Relaxed surfaces of Sr3Rh2Sb2 (Pbcm)

Miller indices refer to the conventional cell with roughly a = 6.1 Å, b = 8.7 Å, c = 14.2 Å. A slab's termination, or an adsorbate's site, needn't be the most stable one. Unless it was free, the lattice is the bulk crystal's, which may come from another functional.

A (100) slab (16 Rh, 16 Sb and 24 Sr atoms), relaxed in r2SCAN+rVV10:
56
Lattice="8.6453 0 0 0 14.085 0 0 0 25.7228" pbc="T T F"
Sb 3.292 3.521 7.686
Sb 1.03 10.564 7.686
Sr 0.792 1.294 7.791
Sr 0.792 5.749 7.791
Sr 3.531 8.336 7.791
Sr 3.531 12.791 7.791
Sr 6.252 3.521 8.926
Sr 6.716 10.564 8.926
Sb 6.484 0 9.139
Rh 3.981 1.241 9.116
Rh 3.981 5.802 9.116
Sb 6.484 7.043 9.139
Rh 0.342 8.283 9.116
Rh 0.342 12.844 9.116
Sb 2.161 0 10.604
Rh 8.385 1.205 10.571
Rh 8.385 5.837 10.571
Sb 2.161 7.043 10.604
Rh 4.583 8.248 10.571
Rh 4.583 12.88 10.571
Sr 2.109 3.521 10.679
Sr 2.214 10.564 10.679
Sb 7.713 3.521 11.852
Sb 5.255 10.564 11.852
Sr 5.182 1.393 11.981
Sr 5.182 5.649 11.981
Sr 7.786 8.436 11.981
Sr 7.786 12.692 11.981
Sr 0.859 1.393 13.742
Sr 0.859 5.649 13.742
Sr 3.463 8.436 13.742
Sr 3.463 12.692 13.742
Sb 3.39 3.521 13.871
Sb 0.932 10.564 13.871
Sr 6.431 3.521 15.044
Sr 6.537 10.564 15.044
Sb 6.484 0 15.119
Sb 6.484 7.043 15.119
Rh 4.062 1.205 15.151
Rh 4.062 5.837 15.151
Rh 0.261 8.248 15.151
Rh 0.261 12.88 15.151
Sb 2.161 0 16.584
Rh 8.303 1.241 16.607
Rh 8.303 5.802 16.607
Sb 2.161 7.043 16.584
Rh 4.664 8.283 16.607
Rh 4.664 12.844 16.607
Sr 1.929 3.521 16.797
Sr 2.393 10.564 16.797
Sr 5.115 1.294 17.932
Sr 5.115 5.749 17.932
Sr 7.853 8.336 17.932
Sr 7.853 12.791 17.932
Sb 7.615 3.521 18.037
Sb 5.353 10.564 18.037

A (001) slab (8 Rh, 8 Sb and 12 Sr atoms), relaxed in r2SCAN+rVV10 with the first 10 atoms held:
28
Lattice="6.037 0 0 0 8.6453 0 0 0 27.346" pbc="T T F"
Sb 0.72 2.161 11.221
Sb 5.317 6.484 11.221
Rh 5.299 4.07 12.419
Rh 0.738 8.393 12.419
Sr 3.894 0.909 12.603
Sr 2.143 5.232 12.603
Sr 0.848 2.141 14.743
Sb 3.965 3.457 14.743
Sr 5.189 6.464 14.743
Sb 2.072 7.779 14.743
Sr 1.003 2.146 7.525
Sr 5.034 6.469 7.525
Sb 4.07 0.882 7.74
Sb 1.967 5.204 7.74
Sr 3.919 3.445 9.748
Sr 2.118 7.768 9.748
Rh 5.314 0.248 10.046
Rh 0.723 4.571 10.046
Sr 3.792 0.945 16.953
Sr 2.245 5.268 16.953
Rh 5.235 4.055 17.064
Rh 0.802 8.378 17.064
Sb 0.663 2.152 18.265
Sb 5.374 6.474 18.265
Rh 5.239 0.233 19.297
Rh 0.798 4.555 19.297
Sr 4.051 3.477 19.927
Sr 1.986 7.799 19.927

A (010) slab (16 Rh, 16 Sb and 24 Sr atoms), relaxed in r2SCAN+rVV10 with the first 28 atoms held:
56
Lattice="6.037 0 0 0 14.085 0 0 0 31.4582" pbc="T T F"
Sr 3.894 1.382 12.023
Sr 3.894 5.66 12.023
Sb 3.965 10.564 12.066
Rh 5.299 8.24 12.679
Rh 5.299 12.888 12.679
Rh 0.738 1.197 13.184
Rh 0.738 5.845 13.184
Sb 2.072 3.521 13.798
Sr 2.143 8.425 13.841
Sr 2.143 12.703 13.841
Sb 5.317 0 15.093
Sr 5.189 3.521 15.113
Sb 5.317 7.043 15.093
Sr 5.189 10.564 15.073
Sr 2.143 1.382 16.345
Sr 2.143 5.66 16.345
Sb 2.072 10.564 16.388
Rh 0.738 8.24 17.002
Rh 0.738 12.888 17.002
Rh 5.299 1.197 17.507
Rh 5.299 5.845 17.507
Sb 3.965 3.521 18.12
Sr 3.894 8.425 18.163
Sr 3.894 12.703 18.163
Sb 0.72 0 19.416
Sr 0.848 3.521 19.436
Sb 0.72 7.043 19.416
Sr 0.848 10.564 19.396
Sb 1.306 10.564 7.499
Sr 1.63 1.246 7.618
Sr 1.63 5.797 7.618
Rh 1.028 8.337 8.71
Rh 1.028 12.791 8.71
Sb 3.841 3.521 8.921
Rh 5.271 1.329 9.239
Rh 5.271 5.714 9.239
Sr 4.059 8.525 9.171
Sr 4.059 12.603 9.171
Sr 0.813 3.521 10.693
Sr 0.912 10.564 10.821
Sb 0.755 0 10.881
Sb 0.755 7.043 10.881
Sr 3.911 1.419 20.685
Sr 3.911 5.623 20.685
Sb 3.898 10.564 20.826
Rh 5.324 8.289 21.233
Rh 5.324 12.839 21.233
Rh 0.747 1.248 21.752
Rh 0.747 5.795 21.752
Sb 2.025 3.521 22.493
Sr 2.215 8.154 22.661
Sr 2.215 12.973 22.661
Sb 5.28 7.05 23.562
Sb 5.28 14.078 23.562
Sr 5.272 10.564 23.739
Sr 5.147 3.521 23.849

A (210) slab (32 Rh, 32 Sb and 48 Sr atoms), relaxed in r2SCAN+rVV10:
112
Lattice="14.085 0 0 0 18.3142 0 0 0 27.3963" pbc="T T F"
Sr 1.309 0.423 7.715
Sr 5.734 0.423 7.715
Sr 10.564 3.741 7.73
Sb 10.564 0.417 7.759
Sr 3.521 3.647 7.83
Sb 0.089 3.513 8.073
Sb 6.953 3.513 8.073
Sb 3.521 16.375 8.499
Sr 8.363 16.291 8.636
Sr 12.764 16.291 8.636
Rh 8.27 1.327 8.898
Rh 12.857 1.327 8.898
Rh 8.341 5.434 9.066
Rh 12.787 5.434 9.066
Rh 1.225 16.242 10.035
Rh 5.818 16.242 10.035
Rh 1.267 2.331 10.119
Rh 5.776 2.331 10.119
Sr 1.331 5.902 10.273
Sr 5.711 5.902 10.273
Sb 10.564 5.914 10.301
Sr 1.225 10.652 10.547
Sr 5.817 10.652 10.547
Sr 3.521 13.991 10.624
Sb 10.564 10.635 10.657
Sr 10.564 13.791 10.76
Sb 0.006 0.126 10.898
Sb 7.037 0.126 10.898
Sr 3.521 0.224 10.891
Sb 7.047 13.923 10.873
Sb 14.081 13.923 10.873
Sr 10.564 0.149 10.984
Sb 3.521 3.522 11.03
Sr 8.43 3.448 11.204
Sr 12.698 3.448 11.204
Sr 8.51 8.158 11.347
Sr 12.617 8.158 11.347
Sb 3.521 8.297 11.252
Rh 8.265 16.165 11.629
Rh 12.862 16.165 11.629
Rh 8.292 11.63 11.699
Rh 12.836 11.63 11.699
Rh 1.153 8.068 12.819
Rh 5.889 8.068 12.819
Rh 1.22 12.61 12.835
Rh 5.823 12.61 12.835
Sb 10.564 16.02 13.106
Sr 1.391 16.096 13.133
Sr 5.652 16.096 13.133
Sr 1.407 2.48 13.416
Sr 5.635 2.48 13.416
Sr 3.521 5.887 13.519
Sb 10.564 2.443 13.558
Sr 10.564 5.707 13.714
Sb 0.014 5.787 13.741
Sb 7.028 5.787 13.741
Sb 7.057 10.335 13.656
Sb 14.071 10.335 13.656
Sr 3.521 10.416 13.682
Sb 3.521 13.679 13.838
Sr 10.564 10.236 13.877
Sr 8.45 13.642 13.98
Sr 12.678 13.642 13.98
Sr 8.434 0.026 14.263
Sr 12.694 0.026 14.263
Sb 3.521 0.102 14.29
Rh 8.262 3.512 14.562
Rh 12.865 3.512 14.562
Rh 8.196 8.054 14.577
Rh 12.932 8.054 14.577
Rh 1.249 4.492 15.697
Rh 5.793 4.492 15.697
Rh 1.223 18.272 15.767
Rh 5.82 18.272 15.767
Sr 1.468 7.965 16.049
Sr 5.575 7.965 16.049
Sb 10.564 7.825 16.145
Sr 1.387 12.674 16.193
Sr 5.655 12.674 16.193
Sb 10.564 12.601 16.366
Sr 3.521 15.973 16.412
Sb 0.004 2.199 16.523
Sb 7.038 2.199 16.523
Sr 10.564 15.898 16.505
Sb 7.048 15.996 16.498
Sb 14.079 15.996 16.498
Sr 3.521 2.331 16.637
Sb 3.521 5.487 16.739
Sr 10.564 2.131 16.772
Sr 8.268 5.47 16.85
Sr 12.86 5.47 16.85
Sb 3.521 10.208 17.095
Sr 8.374 10.22 17.123
Sr 12.754 10.22 17.123
Rh 8.309 13.791 17.277
Rh 12.818 13.791 17.277
Rh 8.267 18.194 17.361
Rh 12.86 18.194 17.361
Rh 1.298 10.688 18.33
Rh 5.744 10.688 18.33
Rh 1.228 14.796 18.499
Rh 5.815 14.796 18.499
Sr 1.321 18.145 18.76
Sr 5.722 18.145 18.76
Sb 10.564 18.061 18.897
Sb 7.132 12.609 19.323
Sb 13.996 12.609 19.323
Sr 10.564 12.475 19.566
Sb 3.521 15.705 19.637
Sr 3.521 12.381 19.667
Sr 8.351 15.699 19.681
Sr 12.776 15.699 19.681
